Relaxed structures: I4/mmm La2BiO2(103) on F-43m GaAs(110)

3 cells of La2BiO2(103) on 5 of GaAs(110), with [31-1] along [1-11]; the film is strained by +3.6% and −4.0% in the plane and +0.4% along its normal. The learned potential PET-MAD placed the film on the substrate, for up to three pairs of terminations. DFT then relaxed up to 6 Å on each side of the interface, with the rest of the substrate held and the rest of the film rigid, and the same atoms of each slab alone.

The interface (60 As, 12 Bi, 60 Ga, 24 La and 24 O atoms), relaxed in r2SCAN+rVV10:
180
Lattice="-7.9899 5.6497 0 -3.9949 -11.2994 0 0 0 50.4" pbc="T T F"
As -4.003 -10.071 7.588
As -7.998 -4.421 7.588
As -4.003 -4.421 7.588
As -7.998 1.229 7.588
As -4.003 1.229 7.588
Ga -6 -8.879 8.257
Ga -9.995 -3.229 8.257
Ga -6 -3.229 8.257
Ga -2.005 -3.229 8.257
Ga -6 2.421 8.257
Ga -3.996 -11.285 9.741
Ga -7.991 -5.635 9.741
Ga -3.996 -5.635 9.741
Ga -7.991 0.015 9.741
Ga -3.996 0.015 9.741
As -9.99 -7.053 9.841
As -5.995 -7.053 9.841
As -9.99 -1.403 9.841
As -5.995 -1.403 9.841
As -2 -1.403 9.841
As -3.996 -9.912 11.807
Ga -5.992 -8.489 11.839
As -7.991 -4.263 11.807
As -3.996 -4.263 11.807
Ga -9.988 -2.839 11.839
Ga -5.992 -2.839 11.839
Ga -1.998 -2.839 11.839
As -7.991 1.387 11.807
As -3.996 1.387 11.807
Ga -5.993 2.811 11.839
As -5.992 -7.062 13.82
Ga -7.99 -5.65 13.82
Ga -3.995 -5.65 13.82
As -9.987 -1.412 13.82
As -5.992 -1.412 13.82
As -1.998 -1.412 13.82
Ga -7.99 0 13.82
Ga -3.995 0 13.82
Ga 0 0 13.82
As -5.992 4.237 13.82
As -3.995 -9.887 15.818
Ga -5.992 -8.475 15.818
As -7.99 -4.237 15.818
As -3.995 -4.237 15.818
Ga -9.987 -2.825 15.818
Ga -5.992 -2.825 15.818
Ga -1.998 -2.825 15.818
As -7.99 1.412 15.818
As -3.995 1.412 15.818
Ga -5.992 2.825 15.818
As -5.992 -7.062 17.815
Ga -7.99 -5.65 17.815
Ga -3.995 -5.65 17.815
As -9.987 -1.412 17.815
As -5.992 -1.412 17.815
As -1.998 -1.412 17.815
Ga -7.99 0 17.815
Ga -3.995 0 17.815
Ga 0 0 17.815
As -5.992 4.237 17.815
As -3.995 -9.887 19.813
Ga -5.992 -8.475 19.813
As -7.99 -4.237 19.813
As -3.995 -4.237 19.813
Ga -9.987 -2.825 19.813
Ga -5.992 -2.825 19.813
Ga -1.998 -2.825 19.813
As -7.99 1.412 19.813
As -3.995 1.412 19.813
Ga -5.992 2.825 19.813
As -5.992 -7.062 21.81
Ga -7.99 -5.65 21.81
Ga -3.995 -5.65 21.81
As -9.987 -1.412 21.81
As -5.992 -1.412 21.81
As -1.998 -1.412 21.81
Ga -7.99 0 21.81
Ga -3.995 0 21.81
Ga 0 0 21.81
As -5.992 4.237 21.81
As -3.995 -9.887 23.808
Ga -5.992 -8.475 23.808
As -7.99 -4.237 23.808
As -3.995 -4.237 23.808
Ga -9.987 -2.825 23.808
Ga -5.992 -2.825 23.808
Ga -1.998 -2.825 23.808
As -7.99 1.412 23.808
As -3.995 1.412 23.808
Ga -5.992 2.825 23.808
Ga -7.986 -5.656 25.778
Ga -4.036 -5.643 25.816
As -10.016 -1.388 25.767
As -5.992 -1.377 25.782
As -1.998 -1.43 25.796
Ga -7.997 0.008 25.824
Ga -3.975 0.007 25.834
Ga -0.016 -0.02 25.782
As -5.985 4.223 25.802
As -6.011 -7.1 25.862
As -7.997 -4.087 27.702
Ga -5.938 2.722 27.744
As -4.04 -9.878 27.797
As -4.03 -4.181 27.771
Ga -1.978 -2.862 27.778
Ga -10.064 -2.778 27.76
Ga -5.951 -2.704 27.819
As -7.974 1.382 27.848
Ga -6.077 -8.501 27.923
As -3.982 1.277 27.952
Ga -8.022 -5.938 29.17
Ga -8.033 5.188 29.295
As -10.143 -1.416 29.706
Ga -4.056 -5.523 29.797
Ga -8.071 -0.151 29.794
As -5.934 4.1 29.783
As -1.97 -1.719 29.913
As -6.037 -7.016 29.955
As -6.037 -1.589 29.976
Ga -3.897 -0.181 30.035
O -8.245 0.464 31.64
O -9.745 -3.482 32.208
Bi -4.186 -4.361 32.356
O -7.285 4.254 32.378
La -9.829 -1.262 32.643
La -8.712 2.603 32.635
La -7.643 -4.174 32.743
Bi -2.89 0.523 32.651
La -6.207 -0.347 32.756
La -5.084 3.402 32.797
Bi -5.227 -7.386 32.862
La -11.313 -4.901 32.987
O -7.747 -1.954 33.504
O -6.575 1.8 33.528
O -9.141 -5.742 33.625
O -7.203 -4.314 35.069
O -5.903 -0.574 35.101
O -4.605 3.221 35.147
Bi -3.045 -8.171 35.732
Bi -1.574 -4.177 35.794
La -6.483 -8.895 35.871
La -5.088 -5.136 35.86
La -7.434 -2.136 35.905
La -3.774 -1.347 35.871
La -6.12 1.631 35.917
Bi -8.329 4.573 35.855
La -8.756 -5.888 35.956
O -5.311 -2.936 36.637
O -6.644 -6.687 36.663
O -3.987 0.825 36.684
O -5.978 -9.106 38.196
O -4.646 -5.34 38.196
O -3.314 -1.573 38.196
La -3.871 -9.918 38.916
La -2.539 -6.152 38.916
La -1.208 -2.385 38.916
La -6.194 -6.905 39.025
Bi -8.334 -3.733 39.043
La -4.862 -3.139 39.025
Bi -7.003 0.034 39.043
La -3.531 0.628 39.025
Bi -5.671 3.8 39.043
O -4.059 -7.727 39.761
O -2.727 -3.96 39.761
O -1.396 -0.194 39.761
O -11.469 -4.431 41.287
O -10.138 -0.665 41.287
O -8.806 3.102 41.287
La -3.679 -7.89 42.043
La -2.348 -4.123 42.043
La -1.016 -0.357 42.043
Bi -7.185 -8.606 42.135
La -9.39 -5.204 42.117
Bi -5.853 -4.84 42.135
La -8.059 -1.437 42.117
Bi -4.522 -1.073 42.135
La -6.727 2.329 42.117
O -9.574 -3.011 42.821
O -8.242 0.756 42.821
O -6.91 4.522 42.821

The strained slab of I4/mmm La2BiO2(103) alone (12 Bi, 24 La and 24 O atoms), relaxed in r2SCAN+rVV10:
60
Lattice="-7.9899 5.6497 0 -3.9949 -11.2994 0 0 0 24" pbc="T T F"
O -9.591 -3.348 6.569
O -8.323 0.363 6.62
O -7.053 4.149 6.616
Bi -5.45 -7.623 7.248
La -11.165 -4.926 7.232
Bi -2.648 0.712 7.233
La -9.851 -1.207 7.329
La -8.552 2.551 7.317
La -7.524 -4.153 7.409
La -6.219 -0.374 7.438
La -4.954 3.388 7.431
Bi -3.953 -3.479 7.512
O -9.072 -5.702 8.107
O -7.765 -1.956 8.168
O -6.491 1.805 8.189
O -7.173 -4.316 9.692
O -5.864 -0.546 9.717
O -4.606 3.245 9.736
Bi -10.968 -2.994 10.338
La -5.048 -5.138 10.45
La -3.715 -1.361 10.438
Bi -0.166 -0.386 10.389
Bi -9.567 1.082 10.406
La -6.44 -8.894 10.457
La -8.71 -5.872 10.541
La -7.378 -2.137 10.549
La -6.078 1.646 10.567
O -6.598 -6.688 11.262
O -5.27 -2.926 11.266
O -3.98 0.83 11.279
O -5.939 -9.11 12.787
O -4.607 -5.344 12.787
O -3.275 -1.577 12.787
La -3.832 -9.922 13.508
La -2.5 -6.156 13.508
La -1.168 -2.39 13.508
La -6.155 -6.909 13.617
Bi -8.295 -3.737 13.635
La -4.823 -3.143 13.617
Bi -6.963 0.029 13.635
La -3.492 0.624 13.617
Bi -5.632 3.796 13.635
O -4.02 -7.731 14.353
O -2.688 -3.964 14.353
O -1.356 -0.198 14.353
O -11.43 -4.435 15.879
O -10.098 -0.669 15.879
O -8.767 3.098 15.879
La -3.64 -7.894 16.635
La -2.309 -4.128 16.635
La -0.977 -0.361 16.635
Bi -7.146 -8.61 16.727
La -9.351 -5.208 16.709
Bi -5.814 -4.844 16.727
La -8.019 -1.441 16.709
Bi -4.483 -1.077 16.727
La -6.688 2.325 16.709
O -9.534 -3.015 17.413
O -8.203 0.752 17.413
O -6.871 4.518 17.413
